Relaxed crystal structures

Zr3Ta3OsSi2 (P-62m), relaxed in r2SCAN:
{"group": "P-62m", "cell": {"a": 7.331, "c": 3.538}, "sites": [["Zr", "3f", 0.4177, 0, 0], ["Ta", "3g", 0.7411, 0, 0.5], ["Os", "1a", 0, 0, 0], ["Si", "2d", "1/3", "2/3", 0.5]]}

Zr3Ta3Si2B (P-62m), relaxed in r2SCAN:
{"group": "P-62m", "cell": {"a": 6.983, "c": 3.611}, "sites": [["Zr", "3f", 0.4004, 0, 0], ["Ta", "3g", 0.7624, 0, 0.5], ["B", "1a", 0, 0, 0], ["Si", "2d", "1/3", "2/3", 0.5]]}

HfZr3Os3Si2 (P-62m), relaxed in r2SCAN:
{"group": "P-62m", "cell": {"a": 6.602, "c": 4.128}, "sites": [["Zr", "3f", 0.4617, 0, 0], ["Os", "3g", 0.7419, 0, 0.5], ["Hf", "1a", 0, 0, 0], ["Si", "2d", "1/3", "2/3", 0.5]]}

Zr3NbOs3Si2 (P-62m), relaxed in r2SCAN:
{"group": "P-62m", "cell": {"a": 6.573, "c": 4.078}, "sites": [["Zr", "3f", 0.4522, 0, 0], ["Os", "3g", 0.7463, 0, 0.5], ["Nb", "1a", 0, 0, 0], ["Si", "2d", "1/3", "2/3", 0.5]]}
